Relaxed structures from a DFT study of BH3 adsorbed on fluorinated monoclinic HfO2(-111), with 18.3 F per nm²

They can include metastable forms and reference structures, such as a clean host or a free molecule. Learned potentials proposed many of the starting structures, and made any amorphous part.

A slab (BF48H3Hf36O48), relaxed in r2SCAN+rVV10 with the first 48 atoms held:
136
Lattice="11.8704 0 0 -4.9449 11.0328 0 0 0 28" pbc="T T F"
F 9.338 1.95 5.002
F 3.736 5.632 5
F -1.868 9.308 5
F 6.496 1.331 5.55
F 0.893 5.012 5.549
F 7.156 8.689 5.55
F 2.478 2.905 5.79
F 8.741 6.584 5.793
F 3.136 10.257 5.793
F -0.059 2.375 5.91
F 6.208 6.051 5.912
F 0.603 9.726 5.913
F 7.902 3.656 6.112
F 2.297 7.333 6.113
F -3.308 11.009 6.113
F 10.588 0.273 6.436
F 4.982 3.952 6.436
F -0.624 7.63 6.437
O 4.238 0.622 6.831
Hf 9.644 2.478 6.787
O -1.368 4.301 6.831
Hf 4.039 6.155 6.787
O 4.898 7.978 6.832
Hf -1.566 9.832 6.787
Hf 6.326 0.195 7.047
Hf 0.721 3.875 7.045
Hf 6.986 7.552 7.046
Hf 3.796 2.488 7.232
Hf -1.809 6.166 7.234
Hf 4.457 9.844 7.234
F 8.348 0.873 7.5
F 2.743 4.551 7.499
F -2.862 8.229 7.502
Hf 0.484 0.349 7.714
Hf 6.749 4.027 7.713
Hf 1.143 7.705 7.713
F 1.806 2.053 7.871
O 5.873 2.157 7.941
F 8.072 5.729 7.873
O 0.267 5.835 7.941
F 2.467 9.407 7.875
O 6.533 9.512 7.942
O -0.677 2.062 8.205
O 5.588 5.74 8.205
O -0.017 9.419 8.206
O 8.494 3.226 8.455
O 2.889 6.904 8.455
O -2.716 10.583 8.455
O 3.816 2.908 9.17
O -1.794 6.597 9.167
O 4.472 10.271 9.184
O 6.618 0.21 9.506
O 0.992 3.875 9.469
O 7.256 7.564 9.487
O 0.208 0.253 9.82
O 6.482 3.923 9.817
O 0.873 7.61 9.816
Hf 5.501 1.97 10.091
Hf -0.102 5.651 10.085
Hf 6.154 9.336 10.12
O 4.212 0.42 10.257
Hf -0.288 2.312 10.299
O -1.4 4.101 10.264
Hf 5.974 5.994 10.291
O 4.866 7.772 10.275
Hf 0.376 9.672 10.299
O 9.633 1.688 10.54
Hf 8.539 3.478 10.495
O 4.029 5.352 10.527
Hf 2.922 7.136 10.51
O -1.57 9.044 10.538
Hf -2.68 10.827 10.515
Hf 2.739 3.804 10.711
Hf -2.862 7.498 10.711
Hf 8.373 0.114 10.753
O 1.766 1.851 10.981
O 8.032 5.534 10.978
O 2.436 9.197 10.995
O 1.628 5.569 11.315
O -3.957 9.269 11.332
O 7.259 1.903 11.367
O 4.434 2.849 11.64
O -1.177 6.537 11.633
O 5.077 10.199 11.693
O -0.235 2.605 12.34
O 6.004 6.249 12.342
O 0.413 9.933 12.344
O 2.653 0.062 12.61
O 8.865 3.703 12.607
O 3.259 7.315 12.598
O 2.38 3.631 12.845
F 0.168 0.078 12.947
F 6.424 3.762 12.9
O -3.226 7.309 12.851
F 0.812 7.42 12.927
O 3.016 10.974 12.922
Hf 1.496 1.776 13.078
Hf 7.754 5.466 13.069
Hf 2.156 9.096 13.072
F 5.543 1.24 13.344
F -0.104 4.914 13.311
F 6.218 8.559 13.339
Hf 7.586 1.987 13.593
Hf 4.452 3.29 13.583
Hf -1.159 6.969 13.573
Hf 1.935 5.598 13.734
Hf 5.134 10.652 13.689
O 9.628 1.527 13.805
Hf -3.658 9.268 13.783
O -1.558 8.845 13.939
Hf -1.389 3.334 14.047
O 4.018 5.155 13.977
Hf 4.862 6.982 14.033
Hf -0.725 10.676 14.034
F 3.968 9.034 14.234
F 3.254 1.837 14.377
F -2.345 5.481 14.351
F 0.319 2.111 14.683
F 6.62 5.816 14.681
F 1.041 9.514 14.688
F 8.354 3.362 14.9
F 2.702 7.061 14.918
F -2.813 10.731 14.934
F 5.796 2.93 14.999
F 0.161 6.561 15.013
F 6.584 10.185 15.02
F 1.752 4.438 15.221
F 7.393 0.892 15.3
F 8.128 8.079 15.256
H 4.346 10.82 15.562
F 4.583 0.199 15.802
F -1.071 3.828 15.833
F 5.186 7.495 15.819
B 8.474 0.36 16.312
H 8.993 1.316 16.801
H 2.984 10.563 16.97

A slab (BF48H3Hf36O48), relaxed in r2SCAN+rVV10 with the first 48 atoms held:
136
Lattice="11.8704 0 0 -4.9449 11.0328 0 0 0 28" pbc="T T F"
F 9.338 1.95 5.002
F 3.736 5.632 5
F -1.868 9.308 5
F 6.496 1.331 5.55
F 0.893 5.012 5.549
F 7.156 8.689 5.55
F 2.478 2.905 5.79
F 8.741 6.584 5.793
F 3.136 10.257 5.793
F -0.059 2.375 5.91
F 6.208 6.051 5.912
F 0.603 9.726 5.913
F 7.902 3.656 6.112
F 2.297 7.333 6.113
F -3.308 11.009 6.113
F 10.588 0.273 6.436
F 4.982 3.952 6.436
F -0.624 7.63 6.437
O 4.238 0.622 6.831
Hf 9.644 2.478 6.787
O -1.368 4.301 6.831
Hf 4.039 6.155 6.787
O 4.898 7.978 6.832
Hf -1.566 9.832 6.787
Hf 6.326 0.195 7.047
Hf 0.721 3.875 7.045
Hf 6.986 7.552 7.046
Hf 3.796 2.488 7.232
Hf -1.809 6.166 7.234
Hf 4.457 9.844 7.234
F 8.348 0.873 7.5
F 2.743 4.551 7.499
F -2.862 8.229 7.502
Hf 0.484 0.349 7.714
Hf 6.749 4.027 7.713
Hf 1.143 7.705 7.713
F 1.806 2.053 7.871
O 5.873 2.157 7.941
F 8.072 5.729 7.873
O 0.267 5.835 7.941
F 2.467 9.407 7.875
O 6.533 9.512 7.942
O -0.677 2.062 8.205
O 5.588 5.74 8.205
O -0.017 9.419 8.206
O 8.494 3.226 8.455
O 2.889 6.904 8.455
O -2.716 10.583 8.455
O 3.816 2.908 9.17
O -1.794 6.597 9.168
O 4.472 10.271 9.185
O 6.618 0.21 9.506
O 0.992 3.875 9.469
O 7.256 7.564 9.487
O 0.208 0.253 9.82
O 6.482 3.923 9.817
O 0.873 7.61 9.816
Hf 5.501 1.969 10.091
Hf -0.102 5.651 10.085
Hf 6.154 9.336 10.12
O 4.212 0.42 10.257
Hf -0.288 2.312 10.299
O -1.4 4.101 10.264
Hf 5.974 5.994 10.291
O 4.866 7.772 10.275
Hf 0.376 9.672 10.298
O 9.633 1.688 10.54
Hf 8.538 3.478 10.495
O 4.03 5.352 10.527
Hf 2.922 7.135 10.51
O -1.57 9.044 10.538
Hf -2.68 10.827 10.515
Hf 2.739 3.804 10.711
Hf -2.862 7.498 10.712
Hf 8.374 0.114 10.754
O 1.766 1.851 10.981
O 8.032 5.534 10.978
O 2.436 9.197 10.995
O 1.628 5.568 11.315
O -3.957 9.269 11.332
O 7.259 1.903 11.367
O 4.434 2.849 11.639
O -1.177 6.536 11.633
O 5.076 10.199 11.694
O -0.235 2.605 12.34
O 6.005 6.249 12.342
O 0.412 9.932 12.344
O 2.653 0.062 12.61
O 8.865 3.702 12.607
O 3.258 7.314 12.598
O 2.381 3.631 12.844
F 0.168 0.078 12.947
F 6.424 3.763 12.898
O -3.226 7.309 12.851
F 0.813 7.42 12.927
O 3.015 10.974 12.924
Hf 1.496 1.776 13.079
Hf 7.755 5.466 13.069
Hf 2.156 9.096 13.071
F 5.544 1.238 13.343
F -0.103 4.914 13.312
F 6.219 8.559 13.34
Hf 7.585 1.988 13.595
Hf 4.452 3.29 13.582
Hf -1.158 6.969 13.573
Hf 1.936 5.598 13.734
Hf 5.135 10.653 13.69
O 9.627 1.527 13.807
Hf -3.658 9.267 13.784
O -1.558 8.845 13.941
Hf -1.389 3.334 14.047
O 4.019 5.154 13.977
Hf 4.863 6.982 14.032
Hf -0.725 10.676 14.034
F 3.968 9.033 14.232
F 3.254 1.838 14.378
F -2.344 5.481 14.35
F 0.319 2.112 14.684
F 6.621 5.814 14.681
F 1.043 9.516 14.688
F 8.355 3.365 14.899
F 2.704 7.06 14.919
F -2.812 10.731 14.935
F 5.801 2.928 14.996
F 0.162 6.561 15.013
F 6.585 10.185 15.021
F 1.754 4.437 15.221
F 7.4 0.894 15.303
F 8.127 8.079 15.257
H 4.344 10.804 15.565
F 4.584 0.2 15.801
F -1.071 3.829 15.834
F 5.188 7.496 15.818
B 8.489 0.371 16.314
H 9.024 1.331 16.779
H 3 10.594 16.995

A slab (BF48H3Hf36O48), relaxed in r2SCAN+rVV10 with the first 48 atoms held:
136
Lattice="11.8704 0 0 -4.9449 11.0328 0 0 0 28" pbc="T T F"
F 9.338 1.95 5.002
F 3.736 5.632 5
F -1.868 9.308 5
F 6.496 1.331 5.55
F 0.893 5.012 5.549
F 7.156 8.689 5.55
F 2.478 2.905 5.79
F 8.741 6.584 5.793
F 3.136 10.257 5.793
F -0.059 2.375 5.91
F 6.208 6.051 5.912
F 0.603 9.726 5.913
F 7.902 3.656 6.112
F 2.297 7.333 6.113
F -3.308 11.009 6.113
F 10.588 0.273 6.436
F 4.982 3.952 6.436
F -0.624 7.63 6.437
O 4.238 0.622 6.831
Hf 9.644 2.478 6.787
O -1.368 4.301 6.831
Hf 4.039 6.155 6.787
O 4.898 7.978 6.832
Hf -1.566 9.832 6.787
Hf 6.326 0.195 7.047
Hf 0.721 3.875 7.045
Hf 6.986 7.552 7.046
Hf 3.796 2.488 7.232
Hf -1.809 6.166 7.234
Hf 4.457 9.844 7.234
F 8.348 0.873 7.5
F 2.743 4.551 7.499
F -2.862 8.229 7.502
Hf 0.484 0.349 7.714
Hf 6.749 4.027 7.713
Hf 1.143 7.705 7.713
F 1.806 2.053 7.871
O 5.873 2.157 7.941
F 8.072 5.729 7.873
O 0.267 5.835 7.941
F 2.467 9.407 7.875
O 6.533 9.512 7.942
O -0.677 2.062 8.205
O 5.588 5.74 8.205
O -0.017 9.419 8.206
O 8.494 3.226 8.455
O 2.889 6.904 8.455
O -2.716 10.583 8.455
O 3.811 2.914 9.173
O -1.793 6.591 9.171
O 4.47 10.269 9.172
O 6.6 0.202 9.478
O 0.998 3.879 9.481
O 7.26 7.555 9.476
O 0.211 0.252 9.815
O 6.476 3.929 9.816
O 0.872 7.607 9.815
Hf 5.503 1.973 10.089
Hf -0.1 5.649 10.089
Hf 6.163 9.326 10.088
O 4.211 0.42 10.271
Hf -0.292 2.311 10.296
O -1.393 4.097 10.267
Hf 5.973 5.989 10.296
O 4.87 7.774 10.266
Hf 0.367 9.666 10.295
O 9.633 1.684 10.536
Hf 8.53 3.47 10.514
O 4.027 5.362 10.538
Hf 2.924 7.148 10.516
O -1.579 9.037 10.531
Hf -2.682 10.821 10.509
Hf 8.343 0.132 10.717
Hf 2.739 3.81 10.722
Hf -2.868 7.485 10.714
O 1.764 1.848 10.988
O 8.028 5.53 10.987
O 2.413 9.209 10.994
O 7.246 1.902 11.327
O 1.64 5.581 11.332
O -3.967 9.255 11.325
O 4.432 2.864 11.646
O -1.171 6.542 11.638
O 5.092 10.218 11.639
O -0.26 2.553 12.35
O 6.006 6.235 12.351
O 0.384 9.904 12.356
O 2.653 0.028 12.6
O 8.919 3.726 12.607
O 3.319 7.416 12.605
F 0.176 0.047 12.935
O 2.367 3.618 12.866
F 6.439 3.736 12.919
O -3.235 7.301 12.857
F 0.835 7.407 12.945
O 3.027 10.975 12.856
Hf 1.49 1.755 13.08
Hf 7.759 5.436 13.085
Hf 2.15 9.115 13.092
F 5.509 1.204 13.309
F -0.108 4.893 13.313
F 6.158 8.57 13.313
Hf 4.458 3.282 13.582
Hf -1.157 6.958 13.575
Hf 5.109 10.633 13.575
Hf 7.528 1.897 13.771
Hf 1.912 5.567 13.783
Hf -3.69 9.248 13.772
O 9.621 1.469 13.964
Hf -1.406 3.297 14.041
O 4.005 5.148 13.97
Hf 4.856 6.975 14.031
O -1.592 8.827 13.973
Hf -0.759 10.656 14.013
F 3.273 1.79 14.328
F -2.355 5.508 14.378
F 3.908 9.188 14.384
F 0.344 2.119 14.688
F 6.603 5.79 14.688
F 0.987 9.505 14.695
F 8.347 3.377 14.914
F 2.714 7.065 14.908
F -2.867 10.731 14.909
F 5.838 2.851 14.982
F 0.175 6.536 15.014
F 6.457 10.212 15.006
F 7.379 0.739 15.255
F 1.749 4.424 15.268
F 8.027 8.096 15.257
F 4.535 0.205 15.828
F -1.071 3.844 15.812
F 5.185 7.517 15.806
H 3.958 2.371 16.747
H 2.78 0.803 17.347
B 3.859 1.307 17.293
H 4.703 1 18.074
